Relaxed point defects in YTa3N6 (P21/m)

Each is one defect in a periodic cell, named by the atoms that it adds and removes. Nearby atoms may have rearranged, and its site needn't be the most stable one. Unless it was free, the lattice is the bulk crystal's, which may come from another functional.

One interstitial Se atom (N48SeTa24Y8, charge -2), loosely relaxed in r2SCAN:
81
Lattice="-5.8451 0 -8.4467 8.5313 -6.3016 0.0018 -8.5313 -6.3016 -0.0018" pbc="T T T"
Ta -8.549 -5.555 -8.367
Ta -0.052 -5.543 -8.366
Ta -8.593 -2.381 -8.338
N -7.141 -10.252 -8.174
N -7.081 -7.096 -8.186
N 1.362 -7.105 -8.103
N -7.157 -3.958 -8.139
N -2.151 -2.386 -7.754
N -2.047 -5.495 -7.567
N -2.059 -8.71 -7.53
N -10.613 -5.576 -7.534
Y -5.833 -8.665 -6.786
Y -5.856 -5.521 -6.784
Y 2.64 -5.528 -6.788
Y -5.895 -2.384 -6.79
Se -9.482 -7.459 -6.677
N -4.008 -10.25 -6.43
N -3.965 -7.08 -6.45
N -3.981 -3.944 -6.432
N -4.019 -0.793 -6.359
N -8.259 -8.797 -6.317
N 0.2 -8.65 -6.252
N 0.203 -5.511 -6.258
N -8.236 -5.339 -6.283
Ta -2.92 -11.714 -5.661
Ta -2.763 -8.581 -5.654
Ta -2.784 -5.42 -5.716
Ta -2.956 -2.277 -5.578
N -6.291 -7.06 -4.96
Ta 0.201 -7.108 -4.961
Ta -8.337 -3.95 -4.972
N -6.289 -10.2 -4.933
N 2.272 -7.07 -4.922
Ta 0.166 -3.998 -4.931
N -6.255 -3.936 -4.901
N -1.87 -10.24 -4.664
N -1.845 -7.064 -4.694
Ta -8.292 -7.016 -4.669
N -1.858 -3.908 -4.667
N -10.403 -7.039 -4.335
N -3.981 -8.632 -3.821
N -3.97 -5.507 -3.802
N 4.507 -5.456 -3.803
N -4.007 -2.377 -3.789
Ta -6.04 -8.718 -3.48
Ta 2.452 -8.661 -3.469
N 0.441 -8.616 -3.494
Ta 2.466 -5.555 -3.493
Ta -5.982 -5.465 -3.487
N 0.425 -5.509 -3.499
N 0.418 -2.371 -3.452
N -8.106 -5.463 -3.44
Ta -3.047 -10.216 -2.777
Ta -3.008 -7.027 -2.784
Ta 5.391 -7.027 -2.795
Ta -3.024 -3.897 -2.698
N -6.12 -7.079 -2.25
N 2.55 -7.074 -2.161
N -6.027 -3.941 -2.174
N 2.488 -3.922 -2.187
N -1.836 -8.674 -2.058
N -1.91 -11.817 -1.981
N -1.848 -5.491 -2.038
N -1.911 -2.395 -1.97
Y 0.029 -10.223 -1.675
Y 0.055 -7.066 -1.653
Y 0.009 -3.915 -1.647
Y -0.093 -0.775 -1.622
N -3.834 -7.062 -1.033
N -3.786 -10.279 -0.936
N -3.813 -3.984 -0.862
N 4.75 -7.122 -0.827
N 1.34 -8.678 -0.323
N -7.241 -5.516 -0.322
N 1.313 -5.517 -0.336
N 1.253 -2.345 -0.328
Ta -5.906 -7.119 -0.249
Ta 2.719 -10.258 -0.088
Ta -2.616 -8.72 -0.103
Ta 2.755 -7.118 -0.071
Ta 2.712 -3.995 -0.133

One interstitial Se atom (N48SeTa24Y8), loosely relaxed in r2SCAN:
81
Lattice="-5.8451 0 -8.4467 8.5313 -6.3016 0.0018 -8.5313 -6.3016 -0.0018" pbc="T T T"
Ta -8.651 -5.511 -8.358
Ta -8.559 -8.63 -8.299
Ta -0.123 -5.429 -8.335
Ta -8.597 -2.314 -8.328
N -7.121 -10.229 -8.08
N 1.408 -7.165 -8.049
N -7.214 -7.114 -8.045
N -7.18 -3.937 -8.043
Ta -2.97 -3.625 -8.043
N -2.111 -8.63 -7.634
N -10.597 -5.467 -7.619
N -2.115 -5.486 -7.503
N -10.503 -8.443 -7.365
Y 2.71 -5.543 -6.87
Y -5.741 -8.71 -6.801
Y -5.882 -5.552 -6.78
Y -5.749 -2.372 -6.772
N -3.879 -10.241 -6.477
N -3.898 -7.086 -6.45
N -3.923 -0.699 -6.438
N -3.912 -3.915 -6.341
N -0.146 -8.698 -6.164
N -8.509 -5.538 -6.194
N 0.05 -5.512 -6.22
N -8.444 -8.718 -6.138
Ta -2.595 -8.711 -5.652
Ta -11.251 -5.571 -5.715
Ta -2.711 -5.608 -5.624
Ta -2.608 -2.375 -5.382
N -6.289 -10.317 -5.061
N -6.287 -7.098 -5.013
N 2.241 -7.149 -5.014
Ta -8.348 -7.044 -4.983
Ta 0.177 -6.998 -4.983
N -6.319 -3.976 -4.997
Ta -8.392 -3.886 -4.946
Ta 0.223 -3.917 -4.88
N -1.862 -10.266 -4.512
N -10.354 -7.08 -4.495
N -1.847 -7.081 -4.524
N -1.858 -3.974 -4.444
N -3.929 -8.581 -4.046
N 4.595 -5.616 -3.98
N -4.027 -5.544 -3.911
N -4.003 -2.394 -3.925
Ta 2.621 -5.584 -3.671
Ta -5.977 -8.621 -3.569
Ta 2.465 -8.706 -3.489
N 0.402 -5.629 -3.526
Ta -6.064 -5.524 -3.509
N 0.446 -8.756 -3.441
N -8.099 -5.594 -3.449
N 0.509 -2.479 -3.394
Ta -3.197 -10.22 -2.773
Ta -3.297 -7.118 -2.754
Ta 5.237 -7.078 -2.667
Ta -3.377 -3.978 -2.746
N 3.323 -3.832 -2.662
N 2.955 -7.217 -2.335
N -5.751 -7.109 -2.309
N -5.697 -3.984 -2.303
N -2.031 -8.68 -1.99
N -2.067 -5.543 -1.977
N -2.054 -2.343 -1.966
N -2.03 -11.826 -1.949
Y -0.232 -7.181 -1.725
Y -0.43 -3.973 -1.705
Y -0.106 -0.847 -1.667
Y -0.104 -10.289 -1.646
Se 2.044 -4.837 -1.472
N -3.816 -7.108 -0.808
N -3.789 -3.908 -0.79
N 4.741 -7.028 -0.721
N 4.751 -3.884 -0.686
N 1.311 -8.733 -0.441
N 0.985 -5.904 -0.352
N -7.214 -5.524 -0.448
N 1.437 -2.293 -0.286
Ta 2.737 -10.188 -0.076
Ta -5.813 -6.986 -0.083
Ta 2.726 -7.079 -0.041

One interstitial Se atom (N48SeTa24Y8, charge +2), loosely relaxed in r2SCAN:
81
Lattice="-5.8451 0 -8.4467 8.5313 -6.3016 0.0018 -8.5313 -6.3016 -0.0018" pbc="T T T"
Ta -8.537 -8.7 -8.352
Ta -8.608 -5.698 -8.363
Ta -0.045 -5.491 -8.378
Ta -8.619 -2.236 -8.396
N -6.889 -3.301 -8.275
N -7.171 -7.244 -8.082
N -7.141 -10.267 -8.013
N 1.376 -6.96 -8.045
N -6.806 -4.476 -7.848
N -2.092 -5.53 -7.704
N -2.016 -8.705 -7.586
N -10.541 -8.625 -7.598
N -10.552 -5.544 -7.598
Y -5.695 -11.849 -6.818
Y -5.693 -8.683 -6.848
Y -5.58 -2.397 -6.709
N -3.85 -10.261 -6.498
N -3.782 -7.128 -6.464
N -3.849 -0.783 -6.49
N -3.747 -3.942 -6.45
Y -5.568 -5.593 -6.303
N 0.089 -8.735 -6.241
N -8.648 -8.65 -6.153
N -8.44 -5.526 -6.202
N -0.215 -5.546 -6.181
Ta -11.177 -5.547 -5.669
Ta -2.485 -5.544 -5.711
Ta -2.644 -8.716 -5.625
Ta -2.531 -2.396 -5.628
Ta 0.219 -3.944 -5.072
N -6.285 -10.249 -5.02
Ta 0.22 -7.118 -5.02
N 2.265 -7.113 -4.986
Ta -8.31 -3.93 -4.962
N -6.284 -7.18 -4.931
Ta -8.312 -7.061 -4.93
N -6.256 -3.938 -4.879
N -1.814 -10.27 -4.545
N -10.366 -7.072 -4.525
N -1.808 -7.134 -4.502
N -1.804 -3.962 -4.458
N -3.981 -8.714 -3.99
N -4.01 -5.538 -3.991
N 4.539 -5.52 -4
N -3.979 -2.373 -3.999
Ta -6.015 -8.732 -3.521
N 0.476 -8.71 -3.493
Ta 2.538 -8.657 -3.505
N 0.469 -5.567 -3.543
Ta 2.529 -5.547 -3.505
N 0.473 -2.371 -3.495
N -8.042 -5.561 -3.426
Ta -6.016 -5.528 -3.314
Ta -3.203 -10.27 -2.774
Ta -3.3 -7.11 -2.821
Ta 5.305 -7.089 -2.819
Ta -3.314 -3.948 -2.758
N -5.599 -7.156 -2.315
N 2.835 -7.079 -2.274
N 2.813 -3.992 -2.278
N -5.519 -3.919 -2.261
Y -0.289 -3.888 -2.054
N -2.037 -2.32 -2.073
N -1.983 -11.819 -2.017
N -1.999 -8.73 -2.03
N -2.037 -5.551 -2.011
Y -0.295 -7.205 -1.885
Y -0.091 -10.261 -1.643
Y -0.115 -0.805 -1.628
N 4.78 -7.076 -0.856
N -3.735 -10.235 -0.844
N -3.756 -7.154 -0.835
N -3.607 -3.965 -0.717
N 1.394 -8.735 -0.456
N -7.136 -5.516 -0.509
N 1.423 -2.302 -0.458
Se 1.038 -5.494 -0.405
Ta 2.843 -10.298 -0.07
Ta 2.858 -7.262 -0.066
Ta -5.77 -7.099 -0.088
Ta 2.894 -3.798 -0.078

One interstitial Se atom (N48SeTa24Y8, charge +4), loosely relaxed in r2SCAN:
81
Lattice="-5.8451 0 -8.4467 8.5313 -6.3016 0.0018 -8.5313 -6.3016 -0.0018" pbc="T T T"
Ta -8.554 -8.733 -8.367
Ta -8.637 -5.756 -8.376
Ta -0.087 -5.496 -8.405
Ta -8.62 -2.212 -8.367
N -6.818 -4.592 -8.221
N -6.829 -3.411 -8.239
N -7.179 -7.272 -8.142
N 1.36 -6.986 -8.059
N -7.183 -10.286 -8.009
N -2.13 -5.526 -7.726
N -10.557 -8.648 -7.59
N -2.007 -8.692 -7.537
N -10.527 -5.566 -7.529
Y -5.717 -8.654 -6.853
Y -5.755 -11.814 -6.825
Y -5.563 -2.29 -6.636
N -3.889 -10.274 -6.472
N -3.824 -7.109 -6.456
N -3.877 -0.766 -6.458
N -3.779 -3.934 -6.434
N 0.229 -8.733 -6.283
Y -5.618 -5.559 -6.26
N -8.209 -5.503 -6.26
N -8.625 -8.607 -6.191
N -0.22 -5.564 -6.225
Ta -11.289 -5.514 -5.674
Ta -2.509 -5.532 -5.728
Ta -2.7 -8.694 -5.592
Ta -2.522 -2.388 -5.606
Ta 0.22 -3.936 -5.161
N -6.285 -10.237 -5.023
Ta 0.229 -7.122 -5.029
N 2.276 -7.086 -4.954
Ta -8.266 -3.933 -4.997
N -6.25 -7.157 -4.915
Ta -8.282 -7.036 -4.936
N -6.214 -3.892 -4.871
N -1.782 -10.271 -4.619
N -1.817 -7.145 -4.524
N -10.351 -7.049 -4.534
N -1.784 -3.951 -4.492
N -4.002 -5.534 -3.965
N -3.978 -8.74 -3.94
N 4.532 -5.519 -3.889
N -3.948 -2.354 -3.933
N 0.441 -5.576 -3.6
Ta -6.037 -8.755 -3.535
N 0.487 -8.707 -3.511
Ta 2.489 -5.55 -3.472
N 0.464 -2.323 -3.549
Ta 2.536 -8.657 -3.448
N -8.024 -5.538 -3.441
Ta -6.003 -5.543 -3.28
Ta 5.374 -7.055 -2.858
Ta -3.055 -10.256 -2.768
Ta -3.314 -7.104 -2.845
Ta -3.277 -3.945 -2.694
N -5.627 -7.174 -2.294
N 2.678 -7.051 -2.202
N 2.521 -3.976 -2.224
N -5.514 -3.911 -2.23
Y -0.16 -3.894 -2.153
N -1.922 -11.822 -2.017
N -1.947 -8.751 -2.032
N -2.033 -5.566 -2.018
N -1.958 -2.398 -1.976
Y -0.292 -7.209 -1.913
Y -0.028 -10.26 -1.633
Y -0.099 -0.807 -1.63
N -3.799 -10.251 -0.916
N 4.771 -7.112 -0.89
N -3.784 -7.18 -0.847
N -3.598 -3.979 -0.67
N -7.11 -5.506 -0.491
N 1.41 -8.758 -0.417
Se 0.986 -5.501 -0.363
N 1.38 -2.262 -0.395
Ta 2.842 -7.287 -0.051
Ta -5.786 -7.099 -0.071
Ta 2.845 -3.79 -0.085
Ta 2.864 -10.312 -0.042

One interstitial Se atom (N48SeTa24Y8, charge +1, atomic moments summing to 0.8 μB), loosely relaxed in r2SCAN:
81
Lattice="-5.8451 0 -8.4467 8.5313 -6.3016 0.0018 -8.5313 -6.3016 -0.0018" pbc="T T T"
Ta -0.02 -5.496 -8.37
N -6.874 -3.311 -8.398
Ta -8.596 -2.26 -8.394
Ta -8.531 -8.685 -8.34
Ta -8.638 -5.659 -8.326
N -7.117 -10.253 -8.019
N -7.178 -7.214 -8.041
N 1.41 -6.952 -8.046
N -2.07 -5.528 -7.683
N -6.976 -4.411 -7.691
N -2.009 -8.706 -7.586
N -10.527 -8.622 -7.591
N -10.586 -5.526 -7.624
Y -5.662 -11.857 -6.809
Y -5.697 -8.688 -6.847
Y -5.635 -2.418 -6.776
N -3.844 -10.252 -6.498
N -3.785 -7.123 -6.471
N -3.758 -3.941 -6.461
N -3.832 -0.798 -6.495
Y -5.581 -5.598 -6.355
N 0.12 -8.722 -6.244
N -0.183 -5.551 -6.177
N -8.634 -8.671 -6.141
N -8.669 -5.567 -6.133
Ta -11.098 -5.558 -5.662
Ta -2.491 -5.551 -5.698
Ta -2.661 -8.721 -5.633
Ta -2.558 -2.404 -5.639
Ta 0.222 -3.964 -5.063
N -6.28 -10.253 -5.012
Ta 0.228 -7.121 -4.997
N 2.276 -7.114 -4.997
Ta -8.313 -3.935 -4.995
N -6.301 -7.173 -4.948
Ta -8.331 -7.098 -4.899
N -6.265 -3.97 -4.876
N -1.813 -10.249 -4.529
N -10.385 -7.104 -4.497
N -1.808 -7.132 -4.507
N -1.803 -3.97 -4.456
N -3.985 -8.7 -3.998
N -4.006 -5.538 -3.998
N 4.557 -5.517 -4.02
N -3.989 -2.391 -4.021
Ta -6.002 -8.721 -3.516
N 0.476 -8.708 -3.499
Ta 2.546 -8.663 -3.538
N 0.491 -5.581 -3.529
Ta 2.554 -5.548 -3.507
N 0.481 -2.368 -3.473
N -8.044 -5.572 -3.414
Ta -6.025 -5.516 -3.339
Ta -3.222 -10.268 -2.769
Ta -3.307 -7.099 -2.808
Ta 5.279 -7.095 -2.812
Ta -3.318 -3.944 -2.764
N -5.577 -7.141 -2.332
N 2.925 -7.101 -2.302
N 2.912 -3.984 -2.304
N -5.541 -3.919 -2.267
N -2.066 -2.32 -2.093
N -1.992 -11.817 -2.016
N -2.004 -8.717 -2.022
N -2.042 -5.549 -1.994
Y -0.307 -3.89 -2.043
Y -0.302 -7.201 -1.854
Y -0.094 -10.263 -1.658
Y -0.117 -0.808 -1.62
N -3.71 -10.232 -0.819
N -3.756 -7.149 -0.824
N 4.808 -7.071 -0.83
N -3.635 -3.964 -0.737
N 1.393 -8.72 -0.465
N -7.149 -5.519 -0.508
N 1.47 -2.307 -0.486
Se 1.077 -5.491 -0.436
Ta 2.825 -10.278 -0.082
Ta 2.884 -7.243 -0.074
Ta -5.766 -7.1 -0.095
Ta 2.915 -3.799 -0.076

One interstitial Se atom (N48SeTa24Y8, charge +3, atomic moments summing to 0.8 μB), loosely relaxed in r2SCAN:
81
Lattice="-5.8451 0 -8.4467 8.5313 -6.3016 0.0018 -8.5313 -6.3016 -0.0018" pbc="T T T"
Ta -8.545 -8.713 -8.351
Ta -8.627 -5.726 -8.379
Ta -0.058 -5.489 -8.381
Ta -8.627 -2.225 -8.38
N -6.853 -3.355 -8.281
N -7.177 -7.245 -8.098
N -7.148 -10.271 -8.007
N 1.377 -6.985 -8.045
N -6.785 -4.514 -7.943
N -2.106 -5.524 -7.707
N -2.017 -8.701 -7.57
N -10.548 -8.627 -7.593
N -10.555 -5.552 -7.586
Y -5.693 -8.671 -6.853
Y -5.704 -11.828 -6.817
Y -5.557 -2.332 -6.654
N -3.857 -10.262 -6.497
N -3.796 -7.119 -6.467
N -3.855 -0.774 -6.479
N -3.759 -3.936 -6.446
N 0.126 -8.734 -6.253
Y -5.582 -5.589 -6.301
N -8.646 -8.638 -6.161
N -0.211 -5.555 -6.196
N -8.403 -5.521 -6.217
Ta -11.192 -5.536 -5.665
Ta -2.496 -5.543 -5.714
Ta -2.654 -8.713 -5.611
Ta -2.523 -2.398 -5.615
Ta 0.222 -3.944 -5.105
N -6.283 -10.243 -5.022
Ta 0.228 -7.119 -5.021
N 2.268 -7.101 -4.974
Ta -8.297 -3.934 -4.973
N -6.278 -7.165 -4.928
Ta -8.309 -7.053 -4.929
N -6.246 -3.922 -4.893
N -1.807 -10.267 -4.555
N -10.366 -7.067 -4.52
N -1.811 -7.134 -4.506
N -1.796 -3.961 -4.465
N -3.984 -8.718 -3.987
N -4.009 -5.54 -3.993
N 4.538 -5.517 -3.983
N -3.976 -2.371 -3.991
N 0.466 -5.57 -3.559
Ta -6.021 -8.74 -3.527
N 0.484 -8.707 -3.496
Ta 2.537 -8.666 -3.466
Ta 2.525 -5.546 -3.498
N 0.472 -2.358 -3.51
N -8.039 -5.552 -3.431
Ta -6.013 -5.544 -3.312
Ta -3.184 -10.266 -2.771
Ta -3.309 -7.11 -2.835
Ta 5.304 -7.082 -2.826
Ta -3.308 -3.947 -2.743
N -5.599 -7.162 -2.312
N 2.854 -7.07 -2.268
N 2.759 -3.982 -2.264
N -5.506 -3.926 -2.259
Y -0.259 -3.894 -2.102
N -1.982 -11.82 -2.015
N -2 -8.736 -2.031
N -2.045 -5.558 -2.008
N -2.031 -2.341 -2.044
Y -0.313 -7.208 -1.894
Y -0.085 -10.264 -1.644
Y -0.12 -0.806 -1.628
N -3.748 -10.241 -0.85
N -3.771 -7.163 -0.834
N 4.786 -7.086 -0.843
N -3.596 -3.966 -0.698
N 1.403 -8.733 -0.46
N -7.132 -5.511 -0.506
Se 1.033 -5.499 -0.418
N 1.395 -2.29 -0.431
Ta 2.849 -10.303 -0.061
Ta 2.853 -7.269 -0.059
Ta -5.785 -7.097 -0.08
Ta 2.883 -3.793 -0.071
